Relaxed structures: R-3m RbTbSe2(10-14) on F-43m InSb(110)

3 cells of RbTbSe2(10-14) on 4 of InSb(110), with [20-2-1] along [1-10]; the film is strained by +3.2% and −0.5% in the plane and −0.2% along its normal. The learned potential PET-MAD placed the film on the substrate, for up to three pairs of terminations. DFT then relaxed up to 6 Å on each side of the interface, with the rest of the substrate held and the rest of the film rigid, and the same atoms of each slab alone.

The interface (40 In, 18 Rb, 40 Sb, 36 Se and 18 Tb atoms), relaxed in r2SCAN+rVV10:
152
Lattice="9.2313 0 0 0 13.055 0 0 0 53.76" pbc="T T F"
Sb 0 5.098 6.929
Sb 4.616 5.098 6.929
Sb 0 11.625 6.929
Sb 4.616 11.625 6.929
In 2.305 3.734 7.746
In 6.92 3.734 7.746
In 2.305 10.262 7.746
In 6.92 10.262 7.746
In 0.006 6.472 9.43
In 4.622 6.472 9.43
In 0.006 13 9.43
In 4.622 13 9.43
Sb 2.314 1.583 9.524
Sb 6.93 1.583 9.524
Sb 2.314 8.11 9.524
Sb 6.93 8.11 9.524
In 2.308 3.264 11.799
In 6.923 3.264 11.799
Sb 0 4.896 11.799
Sb 4.616 4.896 11.799
In 2.308 9.791 11.799
In 6.923 9.791 11.799
Sb 0 11.423 11.799
Sb 4.616 11.423 11.799
In 0 0 14.106
In 4.616 0 14.106
Sb 2.308 1.632 14.106
Sb 6.923 1.632 14.106
In 0 6.528 14.106
In 4.616 6.528 14.106
Sb 2.308 8.159 14.106
Sb 6.923 8.159 14.106
In 2.308 3.264 16.414
In 6.923 3.264 16.414
Sb 0 4.896 16.414
Sb 4.616 4.896 16.414
In 2.308 9.791 16.414
In 6.923 9.791 16.414
Sb 0 11.423 16.414
Sb 4.616 11.423 16.414
In 0 0 18.722
In 4.616 0 18.722
Sb 2.308 1.632 18.722
Sb 6.923 1.632 18.722
In 0 6.528 18.722
In 4.616 6.528 18.722
Sb 2.308 8.159 18.722
Sb 6.923 8.159 18.722
In 2.308 3.264 21.03
In 6.923 3.264 21.03
Sb 0 4.896 21.03
Sb 4.616 4.896 21.03
In 2.308 9.791 21.03
In 6.923 9.791 21.03
Sb 0 11.423 21.03
Sb 4.616 11.423 21.03
In 0 0 23.338
In 4.616 0 23.338
Sb 2.308 1.632 23.338
Sb 6.923 1.632 23.338
In 0 6.528 23.338
In 4.616 6.528 23.338
Sb 2.308 8.159 23.338
Sb 6.923 8.159 23.338
Sb 4.628 4.752 25.591
In 2.264 9.786 25.606
In 6.97 9.862 25.577
Sb 4.593 11.367 25.566
In 2.196 3.233 25.671
In 7.037 3.218 25.704
Sb 0.024 11.471 25.678
Sb 9.22 5.014 25.802
In 4.637 6.94 27.292
In 4.563 0.411 27.385
In 9.186 7.028 27.93
In 9.218 0.045 28.006
Sb 2.4 8.389 28.013
Sb 6.812 8.506 28.009
Sb 6.909 1.718 28.111
Sb 2.254 1.812 28.092
Se 9.037 11.719 30.432
Rb 2.628 4.971 30.487
Se 9.089 7.109 30.779
Se 9.106 2.946 31.086
Tb 7.128 9.418 31.097
Tb 7.208 0.885 31.213
Rb 2.608 9.56 31.199
Rb 2.608 0.707 31.264
Se 5.313 11.642 31.322
Se 5.224 2.961 31.447
Tb 7.228 4.999 31.401
Se 5.271 7.208 31.366
Se 7.322 9.43 33.93
Se 7.282 0.729 34.048
Se 7.271 5.102 34.137
Rb 0.776 7.215 34.139
Tb 5.297 7.261 34.222
Rb 0.724 11.633 34.161
Tb 5.358 11.616 34.21
Rb 0.748 2.936 34.272
Tb 5.291 2.906 34.268
Se 3.393 5.09 34.447
Se 3.398 0.708 34.476
Se 3.402 9.455 34.459
Se 5.407 2.915 37.117
Se 5.407 7.266 37.117
Se 5.407 11.618 37.117
Tb 3.468 0.726 37.333
Rb 8.081 0.731 37.336
Tb 3.468 5.078 37.333
Rb 8.081 5.083 37.336
Tb 3.468 9.43 37.333
Rb 8.081 9.434 37.336
Se 1.525 2.895 37.553
Se 1.525 7.247 37.553
Se 1.525 11.599 37.553
Se 3.503 0.739 40.219
Se 3.503 5.09 40.219
Se 3.503 9.442 40.219
Tb 1.563 2.902 40.435
Rb 6.176 2.907 40.438
Tb 1.563 7.254 40.435
Rb 6.176 7.258 40.438
Tb 1.563 11.605 40.435
Rb 6.176 11.61 40.438
Se 8.852 0.719 40.655
Se 8.852 5.071 40.655
Se 8.852 9.423 40.655
Se 1.622 2.9 43.335
Se 1.622 7.252 43.335
Se 1.622 11.603 43.335
Tb 8.955 0.721 43.548
Tb 8.955 5.073 43.548
Tb 8.955 9.425 43.548
Rb 4.258 0.724 43.56
Se 6.972 2.9 43.642
Rb 4.258 5.076 43.56
Se 6.972 7.251 43.642
Rb 4.258 9.428 43.56
Se 6.972 11.603 43.642
Se 8.874 0.725 46.415
Tb 6.891 2.902 46.385
Se 8.874 5.076 46.415
Tb 6.891 7.253 46.385
Se 8.874 9.428 46.415
Tb 6.891 11.605 46.385
Se 5.122 0.725 46.85
Rb 2.352 2.9 46.853
Se 5.122 5.077 46.85
Rb 2.352 7.251 46.853
Se 5.122 9.429 46.85
Rb 2.352 11.603 46.853

The strained slab of R-3m RbTbSe2(10-14) alone (18 Rb, 36 Se and 18 Tb atoms), relaxed in r2SCAN+rVV10:
72
Lattice="9.2313 0 0 0 13.055 0 0 0 30.24" pbc="T T F"
Rb 2.676 0.73 7.145
Se 9.145 2.907 7.176
Rb 2.675 5.085 7.157
Se 9.145 7.258 7.177
Rb 2.676 9.435 7.166
Se 9.145 11.61 7.176
Tb 7.361 0.731 7.639
Se 5.376 2.907 7.597
Tb 7.361 5.082 7.638
Se 5.377 7.258 7.598
Tb 7.361 9.434 7.638
Se 5.377 11.61 7.597
Se 7.283 0.731 10.376
Se 7.283 5.082 10.376
Se 7.283 9.434 10.376
Rb 0.763 2.906 10.468
Tb 5.296 2.906 10.471
Rb 0.762 7.259 10.468
Tb 5.298 7.257 10.472
Rb 0.762 11.611 10.468
Tb 5.297 11.61 10.471
Se 3.392 0.73 10.671
Se 3.392 5.082 10.671
Se 3.392 9.433 10.671
Se 5.401 2.91 13.362
Se 5.401 7.262 13.362
Se 5.401 11.614 13.362
Tb 3.461 0.722 13.578
Rb 8.074 0.726 13.581
Tb 3.461 5.073 13.578
Rb 8.074 5.078 13.581
Tb 3.461 9.425 13.578
Rb 8.074 9.43 13.581
Se 1.519 2.891 13.798
Se 1.519 7.242 13.798
Se 1.519 11.594 13.798
Se 3.496 0.734 16.464
Se 3.496 5.086 16.464
Se 3.496 9.438 16.464
Tb 1.556 2.897 16.68
Rb 6.169 2.902 16.683
Tb 1.556 7.249 16.68
Rb 6.169 7.254 16.683
Tb 1.556 11.601 16.68
Rb 6.169 11.606 16.683
Se 8.845 0.715 16.9
Se 8.845 5.066 16.9
Se 8.845 9.418 16.9
Se 1.615 2.895 19.58
Se 1.615 7.247 19.58
Se 1.615 11.599 19.58
Rb 4.251 0.72 19.805
Tb 8.949 0.717 19.793
Rb 4.251 5.071 19.805
Tb 8.949 5.068 19.793
Rb 4.251 9.423 19.805
Tb 8.949 9.42 19.793
Se 6.966 2.895 19.887
Se 6.966 7.247 19.887
Se 6.966 11.598 19.887
Tb 6.885 2.897 22.63
Tb 6.885 7.249 22.63
Tb 6.885 11.601 22.63
Se 8.868 0.72 22.66
Se 8.868 5.072 22.66
Se 8.868 9.423 22.66
Se 5.116 0.721 23.095
Rb 2.346 2.895 23.098
Se 5.116 5.072 23.095
Rb 2.346 7.247 23.098
Se 5.116 9.424 23.095
Rb 2.346 11.598 23.098
